Relaxed surfaces of FePd3 (I4/mmm)

Miller indices refer to the conventional cell with roughly a = 3.9 Å, c = 7.7 Å. A slab's termination, or an adsorbate's site, needn't be the most stable one. Unless it was free, the lattice is the bulk crystal's, which may come from another functional.

A (112) slab with Pd8 beyond the crystal's formula (3 Fe and 17 Pd atoms, net moment 15.5 μB), relaxed in r2SCAN:
20
Lattice="4.7033 0 0 0 5.4903 0 0 0 23.1962" pbc="T T F"
Pd 4.662 0 7.131
Pd 4.639 2.745 7.14
Pd 2.314 1.387 7.164
Pd 2.314 4.103 7.164
Fe 3.092 2.745 9.309
Pd 3.061 0 9.407
Pd 0.731 1.383 9.408
Pd 0.731 4.107 9.408
Fe 1.499 0 11.598
Pd 3.851 1.383 11.598
Pd 1.499 2.745 11.598
Pd 3.851 4.107 11.598
Pd 4.64 0 13.789
Pd 2.267 1.383 13.788
Pd 2.267 4.107 13.788
Fe 4.609 2.745 13.887
Pd 0.684 1.387 16.032
Pd 0.684 4.103 16.032
Pd 3.039 0 16.065
Pd 3.062 2.745 16.056

A (112) slab with Pd8 beyond the crystal's formula (8 Fe and 32 Pd atoms, net moment 37.1 μB), relaxed in r2SCAN:
40
Lattice="5.4903 0 0 0 9.4067 0 0 0 23.1962" pbc="T T F"
Pd 0 0.018 7.13
Pd 1.369 2.411 7.141
Pd 4.122 2.411 7.141
Pd 2.745 4.736 7.114
Pd 1.373 7.023 7.146
Pd 4.117 7.023 7.146
Pd 2.745 0.054 7.151
Fe 0 4.722 7.309
Fe 2.745 1.602 9.322
Fe 2.745 6.313 9.315
Pd 0 1.636 9.393
Pd 1.383 3.974 9.383
Pd 4.107 3.974 9.383
Pd 0 6.331 9.374
Pd 1.38 8.661 9.401
Pd 4.11 8.661 9.401
Pd 1.378 0.857 11.605
Pd 4.112 0.857 11.605
Fe 0 3.204 11.598
Pd 2.745 3.204 11.598
Pd 1.378 5.552 11.592
Pd 4.112 5.552 11.592
Fe 0 7.908 11.598
Pd 2.745 7.908 11.598
Pd 0 0.077 13.823
Pd 1.383 2.435 13.813
Pd 4.107 2.435 13.813
Pd 0 4.773 13.803
Pd 1.38 7.154 13.795
Pd 4.11 7.154 13.795
Fe 2.745 0.096 13.881
Fe 2.745 4.807 13.874
Fe 0 1.687 15.887
Pd 2.745 6.355 16.045
Pd 2.745 1.673 16.082
Pd 1.369 3.998 16.055
Pd 4.122 3.998 16.055
Pd 0 6.391 16.066
Pd 1.373 8.793 16.05
Pd 4.117 8.793 16.05

A (112) slab (5 Fe and 15 Pd atoms, net moment 21.4 μB), relaxed in r2SCAN:
20
Lattice="4.7033 0 0 0 5.4903 0 0 0 23.1962" pbc="T T F"
Pd 2.367 1.368 7.139
Pd 4.687 2.745 7.117
Pd 2.367 4.122 7.139
Fe 0.002 0 7.308
Fe 3.107 2.745 9.328
Pd 3.085 0 9.365
Pd 0.744 1.381 9.376
Pd 0.744 4.109 9.376
Fe 1.499 0 11.598
Pd 3.851 1.374 11.598
Pd 1.499 2.745 11.598
Pd 3.851 4.116 11.598
Pd 4.616 0 13.832
Pd 2.254 1.381 13.82
Pd 2.254 4.109 13.82
Fe 4.595 2.745 13.868
Fe 2.995 0 15.888
Pd 0.631 1.368 16.057
Pd 3.014 2.745 16.08
Pd 0.631 4.122 16.057

A (112) slab with Fe3Pd beyond the crystal's formula (7 Fe and 13 Pd atoms, net moment 27.3 μB), relaxed in r2SCAN:
20
Lattice="4.7033 0 0 0 5.4903 0 0 0 23.1962" pbc="T T F"
Pd 2.341 1.302 7.136
Pd 4.642 2.875 7.119
Fe 4.69 0.08 7.298
Fe 2.325 3.994 7.328
Pd 3.094 5.445 9.343
Pd 0.745 1.395 9.355
Fe 3.116 2.709 9.354
Pd 0.756 4.124 9.36
Fe 1.499 0 11.598
Pd 3.858 1.367 11.592
Pd 1.499 2.745 11.598
Pd 3.843 4.123 11.604
Pd 2.242 1.366 13.836
Fe 4.585 2.782 13.842
Pd 2.253 4.096 13.842
Pd 4.607 0.046 13.853
Fe 0.673 1.496 15.869
Fe 3.011 5.41 15.898
Pd 3.06 2.615 16.077
Pd 0.657 4.188 16.061
